Relaxed structures from a DFT study of AlMe2Cl adsorbed on bare rutile SnO2(110)

They can include metastable forms and reference structures, such as a clean host or a free molecule. Learned potentials proposed many of the starting structures, and made any amorphous part.

A slab (AlC2ClH6O96Sn48), relaxed in r2SCAN+rVV10 with the first 72 atoms held:
154
Lattice="11.7086 0 0 4.0184 10.9974 0 0 0 34" pbc="T T F"
O 7.163 0.916 5
O 9.784 2.749 5
O 12.405 4.582 5
O 3.318 6.415 5
O 5.939 8.248 5
O 8.56 10.081 5
Sn 5.852 0 6.164
Sn 8.473 1.833 6.164
Sn 11.095 3.666 6.164
Sn 13.716 5.498 6.164
Sn 4.628 7.331 6.164
Sn 7.25 9.164 6.164
O 9.682 0.104 6.285
O 4.644 1.728 6.286
O 12.303 1.937 6.285
O 7.265 3.561 6.286
O 3.216 3.77 6.285
O 9.886 5.394 6.286
O 5.837 5.603 6.285
O 12.507 7.226 6.286
O 8.458 7.436 6.285
O 3.42 9.059 6.286
O 11.079 9.269 6.285
O 6.041 10.892 6.286
Sn 11.706 0 6.57
Sn 2.619 1.833 6.57
Sn 5.24 3.666 6.57
Sn 7.861 5.498 6.57
Sn 10.482 7.331 6.57
Sn 13.104 9.164 6.57
O 7.163 0.916 7.616
O 9.784 2.749 7.616
O 12.405 4.582 7.616
O 3.318 6.415 7.616
O 5.939 8.248 7.616
O 8.56 10.08 7.616
O 11.706 0 8.556
O 2.619 1.833 8.556
O 5.24 3.666 8.556
O 7.861 5.499 8.556
O 10.482 7.332 8.556
O 13.103 9.165 8.556
Sn 7.163 0.916 9.634
Sn 9.784 2.749 9.634
Sn 12.405 4.582 9.634
Sn 3.317 6.415 9.634
Sn 5.939 8.248 9.634
Sn 8.56 10.081 9.634
O 9.226 0.756 9.745
O 5.099 1.077 9.744
O 11.848 2.589 9.745
O 7.72 2.91 9.744
O 2.76 4.421 9.745
O 10.341 4.743 9.744
O 5.381 6.254 9.745
O 12.962 6.576 9.744
O 8.002 8.087 9.745
O 3.875 8.409 9.744
O 10.623 9.92 9.745
O 6.496 10.242 9.744
Sn 1.308 0.916 9.898
Sn 3.929 2.749 9.898
Sn 6.551 4.582 9.898
Sn 9.172 6.415 9.898
Sn 11.793 8.248 9.898
Sn 14.414 10.081 9.898
O 11.706 0 11.166
O 2.619 1.833 11.166
O 5.24 3.666 11.166
O 7.861 5.498 11.166
O 10.482 7.331 11.166
O 13.104 9.164 11.166
O 7.157 0.92 11.715
O 9.809 2.755 11.723
O 12.41 4.575 11.741
O 3.303 6.394 11.723
O 5.937 8.255 11.715
O 8.556 10.086 11.719
Sn 5.854 -0.001 12.986
Sn 8.478 1.837 12.969
Sn 11.108 3.676 13.038
Sn 13.701 5.489 13.038
Sn 4.622 7.328 12.969
Sn 7.249 9.163 12.986
O 9.639 0.159 13.13
O 4.679 1.67 13.149
O 7.306 3.507 13.121
O 9.923 5.343 13.148
O 5.8 5.662 13.13
O 12.542 7.174 13.148
O 8.416 7.494 13.134
O 3.456 9.002 13.121
O 11.039 9.328 13.134
O 6.083 10.84 13.149
Sn 2.621 1.829 13.249
O 12.275 1.988 13.173
Sn 5.247 3.669 13.231
O 3.178 3.814 13.173
Sn 7.862 5.499 13.247
Sn 13.102 9.163 13.247
Sn 15.72 10.992 13.231
Sn 10.482 7.333 13.251
O 7.156 0.924 14.327
O 9.763 2.737 14.316
O 3.336 6.43 14.316
O 5.934 8.257 14.327
O 8.558 10.084 14.329
O 12.403 4.584 14.407
O 5.286 3.651 15.241
O 4.014 10.949 15.241
O 2.651 1.786 15.304
O 7.848 5.51 15.263
O 10.458 7.366 15.266
O 13.098 9.181 15.263
Sn 7.154 0.922 16.311
Sn 9.778 2.741 16.296
Sn 3.327 6.418 16.296
Sn 5.936 8.258 16.311
Sn 8.571 10.065 16.308
O 11.796 2.592 16.482
O 2.774 4.471 16.482
Sn 12.405 4.582 16.476
O 10.342 4.668 16.526
O 13.032 6.549 16.526
O 9.181 0.806 16.595
Sn 1.268 0.897 16.634
O 5.109 1.019 16.63
Sn 3.961 2.781 16.634
O 7.752 2.85 16.602
O 5.349 6.314 16.595
O 7.954 8.144 16.607
O 3.92 8.358 16.603
O 10.586 9.985 16.607
O 6.547 10.212 16.63
Sn 6.566 4.593 16.715
Sn 9.179 6.402 16.71
Sn 11.803 8.236 16.71
Sn 14.399 10.07 16.715
O 2.542 1.943 17.902
O 5.246 3.647 17.854
O 7.861 5.51 17.887
O 10.494 7.315 17.871
O 13.093 9.168 17.887
O 4.031 10.985 17.854
Cl 12.477 4.479 18.948
Al 2.114 2.555 19.567
H 11.585 1.296 19.963
H 4.063 4.224 19.962
C 0.817 1.445 20.494
C 3.601 3.393 20.494
H 1.212 0.446 20.705
H 4.403 2.68 20.707
H 12.301 1.91 21.46
H 3.24 3.766 21.459

A slab (AlC2ClH6O96Sn48), relaxed in r2SCAN+rVV10 with the first 72 atoms held:
154
Lattice="11.7086 0 0 4.0184 10.9974 0 0 0 34" pbc="T T F"
O 7.163 0.916 5
O 9.784 2.749 5
O 12.405 4.582 5
O 3.318 6.415 5
O 5.939 8.248 5
O 8.56 10.081 5
Sn 5.852 0 6.164
Sn 8.473 1.833 6.164
Sn 11.095 3.666 6.164
Sn 13.716 5.498 6.164
Sn 4.628 7.331 6.164
Sn 7.25 9.164 6.164
O 9.682 0.104 6.285
O 4.644 1.728 6.286
O 12.303 1.937 6.285
O 7.265 3.561 6.286
O 3.216 3.77 6.285
O 9.886 5.394 6.286
O 5.837 5.603 6.285
O 12.507 7.226 6.286
O 8.458 7.436 6.285
O 3.42 9.059 6.286
O 11.079 9.269 6.285
O 6.041 10.892 6.286
Sn 11.706 0 6.57
Sn 2.619 1.833 6.57
Sn 5.24 3.666 6.57
Sn 7.861 5.498 6.57
Sn 10.482 7.331 6.57
Sn 13.104 9.164 6.57
O 7.163 0.916 7.616
O 9.784 2.749 7.616
O 12.405 4.582 7.616
O 3.318 6.415 7.616
O 5.939 8.248 7.616
O 8.56 10.08 7.616
O 11.706 0 8.556
O 2.619 1.833 8.556
O 5.24 3.666 8.556
O 7.861 5.499 8.556
O 10.482 7.332 8.556
O 13.103 9.165 8.556
Sn 7.163 0.916 9.634
Sn 9.784 2.749 9.634
Sn 12.405 4.582 9.634
Sn 3.317 6.415 9.634
Sn 5.939 8.248 9.634
Sn 8.56 10.081 9.634
O 9.226 0.756 9.745
O 5.099 1.077 9.744
O 11.848 2.589 9.745
O 7.72 2.91 9.744
O 2.76 4.421 9.745
O 10.341 4.743 9.744
O 5.381 6.254 9.745
O 12.962 6.576 9.744
O 8.002 8.087 9.745
O 3.875 8.409 9.744
O 10.623 9.92 9.745
O 6.496 10.242 9.744
Sn 1.308 0.916 9.898
Sn 3.929 2.749 9.898
Sn 6.551 4.582 9.898
Sn 9.172 6.415 9.898
Sn 11.793 8.248 9.898
Sn 14.414 10.081 9.898
O 11.706 0 11.166
O 2.619 1.833 11.166
O 5.24 3.666 11.166
O 7.861 5.498 11.166
O 10.482 7.331 11.166
O 13.104 9.164 11.166
O 7.188 0.922 11.723
O 9.789 2.742 11.741
O 12.391 4.561 11.723
O 3.316 6.421 11.715
O 5.936 8.252 11.719
O 8.555 10.084 11.715
Sn 5.857 0.003 12.969
Sn 8.488 1.843 13.038
Sn 11.08 3.656 13.038
Sn 13.71 5.495 12.969
Sn 4.628 7.329 12.986
Sn 7.252 9.163 12.986
O 4.686 1.673 13.121
O 7.302 3.509 13.148
O 3.179 3.828 13.13
O 9.921 5.341 13.148
O 5.795 5.661 13.134
O 12.544 7.168 13.121
O 8.418 7.495 13.134
O 3.462 9.006 13.149
O 11.037 9.323 13.13
O 6.077 10.834 13.149
O 9.654 0.154 13.173
Sn 2.626 1.835 13.231
O 12.266 1.98 13.173
Sn 5.242 3.666 13.247
Sn 10.482 7.33 13.247
Sn 13.099 9.158 13.231
Sn 4.019 10.993 13.249
Sn 7.861 5.499 13.251
O 7.143 0.903 14.316
O 12.424 4.596 14.316
O 3.313 6.423 14.327
O 5.937 8.25 14.329
O 8.554 10.088 14.327
O 9.783 2.75 14.407
O 2.666 1.817 15.241
O 13.102 9.115 15.241
O 5.228 3.676 15.263
O 7.838 5.532 15.266
O 10.477 7.347 15.263
O 4.05 10.95 15.304
Sn 7.158 0.907 16.296
Sn 12.415 4.583 16.296
Sn 3.316 6.424 16.311
Sn 5.951 8.23 16.308
Sn 8.553 10.085 16.311
O 9.176 0.758 16.483
O 11.863 2.636 16.482
Sn 9.785 2.747 16.476
O 7.723 2.834 16.526
O 10.412 4.714 16.526
Sn 1.341 0.947 16.634
O 5.132 1.016 16.603
O 2.729 4.479 16.595
O 5.334 6.31 16.607
O 13.008 6.523 16.603
O 7.967 8.151 16.607
O 3.927 8.377 16.63
O 10.58 9.969 16.595
Sn 14.374 10.06 16.634
O 6.508 10.182 16.63
Sn 3.946 2.758 16.715
Sn 6.559 4.567 16.71
Sn 9.183 6.402 16.71
Sn 11.779 8.236 16.715
O 11.63 0.108 17.902
O 2.626 1.813 17.854
O 5.241 3.675 17.887
O 7.874 5.481 17.871
O 10.473 7.334 17.887
O 13.12 9.151 17.854
Cl 9.86 2.644 18.949
Al 11.204 0.718 19.567
H 1.449 2.383 19.965
H 12.984 10.459 19.963
C 0.984 1.551 20.496
C 13.924 10.607 20.494
H 1.784 0.835 20.706
H 14.318 9.608 20.704
H 9.681 0.074 21.46
H 12.334 1.922 21.462

A slab (AlC2ClH6O96Sn48), relaxed in r2SCAN+rVV10 with the first 72 atoms held:
154
Lattice="11.7086 0 0 4.0184 10.9974 0 0 0 34" pbc="T T F"
O 7.163 0.916 5
O 9.784 2.749 5
O 12.405 4.582 5
O 3.318 6.415 5
O 5.939 8.248 5
O 8.56 10.081 5
Sn 5.852 0 6.164
Sn 8.473 1.833 6.164
Sn 11.095 3.666 6.164
Sn 13.716 5.498 6.164
Sn 4.628 7.331 6.164
Sn 7.25 9.164 6.164
O 9.682 0.104 6.285
O 4.644 1.728 6.286
O 12.303 1.937 6.285
O 7.265 3.561 6.286
O 3.216 3.77 6.285
O 9.886 5.394 6.286
O 5.837 5.603 6.285
O 12.507 7.226 6.286
O 8.458 7.436 6.285
O 3.42 9.059 6.286
O 11.079 9.269 6.285
O 6.041 10.892 6.286
Sn 11.706 0 6.57
Sn 2.619 1.833 6.57
Sn 5.24 3.666 6.57
Sn 7.861 5.498 6.57
Sn 10.482 7.331 6.57
Sn 13.104 9.164 6.57
O 7.163 0.916 7.616
O 9.784 2.749 7.616
O 12.405 4.582 7.616
O 3.318 6.415 7.616
O 5.939 8.248 7.616
O 8.56 10.08 7.616
O 11.706 0 8.556
O 2.619 1.833 8.556
O 5.24 3.666 8.556
O 7.861 5.499 8.556
O 10.482 7.332 8.556
O 13.103 9.165 8.556
Sn 7.163 0.916 9.634
Sn 9.784 2.749 9.634
Sn 12.405 4.582 9.634
Sn 3.317 6.415 9.634
Sn 5.939 8.248 9.634
Sn 8.56 10.081 9.634
O 9.226 0.756 9.745
O 5.099 1.077 9.744
O 11.848 2.589 9.745
O 7.72 2.91 9.744
O 2.76 4.421 9.745
O 10.341 4.743 9.744
O 5.381 6.254 9.745
O 12.962 6.576 9.744
O 8.002 8.087 9.745
O 3.875 8.409 9.744
O 10.623 9.92 9.745
O 6.496 10.242 9.744
Sn 1.308 0.916 9.898
Sn 3.929 2.749 9.898
Sn 6.551 4.582 9.898
Sn 9.172 6.415 9.898
Sn 11.793 8.248 9.898
Sn 14.414 10.081 9.898
O 11.706 0 11.166
O 2.619 1.833 11.166
O 5.24 3.666 11.166
O 7.861 5.498 11.166
O 10.482 7.331 11.166
O 13.104 9.164 11.166
O 7.188 0.916 11.733
O 9.804 2.721 11.749
O 12.403 4.56 11.741
O 3.314 6.42 11.733
O 5.921 8.268 11.734
O 8.555 10.082 11.726
Sn 5.851 0.005 12.975
Sn 8.489 1.839 13.042
Sn 11.085 3.666 13.033
Sn 2.004 5.488 12.992
Sn 4.628 7.328 13.006
Sn 7.255 9.159 12.999
O 12.539 7.16 13.143
Sn 0.012 0.005 13.188
O 9.651 0.136 13.23
O 4.676 1.679 13.179
O 12.279 1.993 13.203
O 7.311 3.509 13.162
Sn 5.253 3.672 13.231
O 3.178 3.817 13.199
O 9.923 5.343 13.17
O 5.801 5.664 13.158
O 8.422 7.492 13.174
O 3.445 9.007 13.224
Sn 13.081 9.142 13.204
O 11.033 9.319 13.171
O 6.091 10.844 13.167
Sn 2.627 1.833 13.252
Sn 7.864 5.498 13.267
Sn 10.478 7.324 13.268
O 7.12 0.924 14.326
O 9.799 2.774 14.409
O 12.407 4.599 14.373
O 3.31 6.4 14.354
O 5.94 8.258 14.356
O 8.558 10.09 14.354
O 4.117 10.985 15.227
O 5.271 3.708 15.262
O 7.858 5.521 15.306
O 10.507 7.315 15.32
O 13.034 9.028 15.268
O 2.643 1.805 15.354
O 9.214 0.739 16.266
Sn 7.166 0.924 16.303
Sn 3.337 6.378 16.34
Sn 5.957 8.227 16.343
Sn 14.419 10.031 16.324
Sn 8.568 10.081 16.341
Sn 12.38 4.617 16.357
Sn 9.788 2.708 16.454
O 5.122 1.03 16.636
Sn 4.002 2.792 16.619
O 7.75 2.836 16.616
O 7.98 8.155 16.647
O 3.897 8.362 16.557
Sn 1.281 0.892 16.667
O 11.857 2.607 16.683
O 2.698 4.435 16.656
O 10.382 4.666 16.69
O 5.344 6.307 16.691
O 10.623 9.988 16.679
O 6.502 10.209 16.726
Sn 6.587 4.59 16.767
Sn 9.187 6.414 16.761
O 13.037 6.569 16.763
Sn 11.777 8.256 16.782
O 5.219 3.663 17.9
O 7.885 5.503 17.942
O 13.245 9.518 17.938
O 15.557 10.924 17.851
O 2.64 1.804 17.963
O 10.499 7.355 17.965
Al 14.203 10.649 19.032
Cl 9.466 1.834 19.072
C 2.341 2.291 19.282
H 1.429 2.894 19.273
H 3.18 2.898 19.622
H 2.205 1.444 19.955
C 14.524 10.064 20.842
H 15.013 9.086 20.862
H 13.59 9.967 21.403
H 15.158 10.764 21.391

A slab (AlC2ClH6O96Sn48), relaxed in r2SCAN+rVV10 with the first 72 atoms held:
154
Lattice="11.7086 0 0 4.0184 10.9974 0 0 0 34" pbc="T T F"
O 7.163 0.916 5
O 9.784 2.749 5
O 12.405 4.582 5
O 3.318 6.415 5
O 5.939 8.248 5
O 8.56 10.081 5
Sn 5.852 0 6.164
Sn 8.473 1.833 6.164
Sn 11.095 3.666 6.164
Sn 13.716 5.498 6.164
Sn 4.628 7.331 6.164
Sn 7.25 9.164 6.164
O 9.682 0.104 6.285
O 4.644 1.728 6.286
O 12.303 1.937 6.285
O 7.265 3.561 6.286
O 3.216 3.77 6.285
O 9.886 5.394 6.286
O 5.837 5.603 6.285
O 12.507 7.226 6.286
O 8.458 7.436 6.285
O 3.42 9.059 6.286
O 11.079 9.269 6.285
O 6.041 10.892 6.286
Sn 11.706 0 6.57
Sn 2.619 1.833 6.57
Sn 5.24 3.666 6.57
Sn 7.861 5.498 6.57
Sn 10.482 7.331 6.57
Sn 13.104 9.164 6.57
O 7.163 0.916 7.616
O 9.784 2.749 7.616
O 12.405 4.582 7.616
O 3.318 6.415 7.616
O 5.939 8.248 7.616
O 8.56 10.08 7.616
O 11.706 0 8.556
O 2.619 1.833 8.556
O 5.24 3.666 8.556
O 7.861 5.499 8.556
O 10.482 7.332 8.556
O 13.103 9.165 8.556
Sn 7.163 0.916 9.634
Sn 9.784 2.749 9.634
Sn 12.405 4.582 9.634
Sn 3.317 6.415 9.634
Sn 5.939 8.248 9.634
Sn 8.56 10.081 9.634
O 9.226 0.756 9.745
O 5.099 1.077 9.744
O 11.848 2.589 9.745
O 7.72 2.91 9.744
O 2.76 4.421 9.745
O 10.341 4.743 9.744
O 5.381 6.254 9.745
O 12.962 6.576 9.744
O 8.002 8.087 9.745
O 3.875 8.409 9.744
O 10.623 9.92 9.745
O 6.496 10.242 9.744
Sn 1.308 0.916 9.898
Sn 3.929 2.749 9.898
Sn 6.551 4.582 9.898
Sn 9.172 6.415 9.898
Sn 11.793 8.248 9.898
Sn 14.414 10.081 9.898
O 11.706 0 11.166
O 2.619 1.833 11.166
O 5.24 3.666 11.166
O 7.861 5.498 11.166
O 10.482 7.331 11.166
O 13.104 9.164 11.166
O 7.176 0.923 11.741
O 9.776 2.761 11.747
O 12.379 4.584 11.732
O 3.309 6.434 11.726
O 5.943 8.249 11.733
O 8.561 10.078 11.733
Sn 5.855 0.012 12.998
Sn 8.479 1.833 13.032
Sn 11.08 3.663 13.035
Sn 2.009 5.496 12.98
Sn 4.62 7.336 12.998
Sn 7.25 9.17 13.001
O 3.181 3.829 13.141
O 5.785 5.66 13.139
O 11.04 9.332 13.133
O 9.651 0.153 13.195
O 4.686 1.678 13.165
Sn 2.623 1.842 13.234
O 12.262 1.986 13.195
O 7.295 3.504 13.178
O 9.91 5.358 13.234
Sn 7.836 5.49 13.201
O 12.545 7.174 13.167
Sn 10.495 7.35 13.207
O 8.423 7.486 13.224
O 3.455 9.013 13.204
Sn 13.097 9.167 13.246
O 6.073 10.841 13.197
Sn 11.705 0.004 13.258
Sn 5.233 3.668 13.261
O 12.445 4.573 14.327
O 5.933 8.249 14.346
O 7.17 0.891 14.383
O 9.78 2.717 14.394
O 3.314 6.418 14.361
O 8.565 10.091 14.353
O 7.723 5.494 15.247
O 2.658 1.854 15.265
O 5.219 3.697 15.306
O 10.525 7.465 15.27
O 13.036 9.162 15.292
O 4.018 10.986 15.351
Sn 12.403 4.584 16.306
O 10.359 4.763 16.261
Sn 9.135 6.452 16.319
Sn 5.921 8.268 16.327
Sn 8.543 10.123 16.339
Sn 7.177 0.906 16.376
Sn 9.774 2.805 16.425
Sn 3.315 6.415 16.355
Sn 1.356 0.975 16.626
O 5.151 1.048 16.642
O 11.812 2.65 16.612
O 7.743 2.889 16.644
O 2.714 4.481 16.647
O 7.972 8.149 16.568
O 3.888 8.38 16.646
Sn 14.336 10.049 16.648
O 9.209 0.824 16.708
Sn 6.524 4.577 16.746
O 5.368 6.33 16.715
O 12.957 6.527 16.677
O 6.509 10.203 16.673
Sn 3.942 2.774 16.767
Sn 11.771 8.225 16.805
O 10.555 9.931 16.771
O 11.704 0.002 17.916
O 2.601 1.828 17.902
O 8.043 5.579 17.858
O 10.337 6.995 17.928
O 13.098 9.155 17.944
O 5.251 3.694 17.961
Al 9.383 5.868 19.038
Cl 10.158 3.704 19.077
C 11.541 0.246 19.325
H 10.56 0.683 19.515
H 0.611 0.936 19.65
H 3.939 10.301 19.866
C 9.093 6.474 20.846
H 8.658 7.476 20.863
H 8.417 5.809 21.389
H 10.028 6.52 21.409
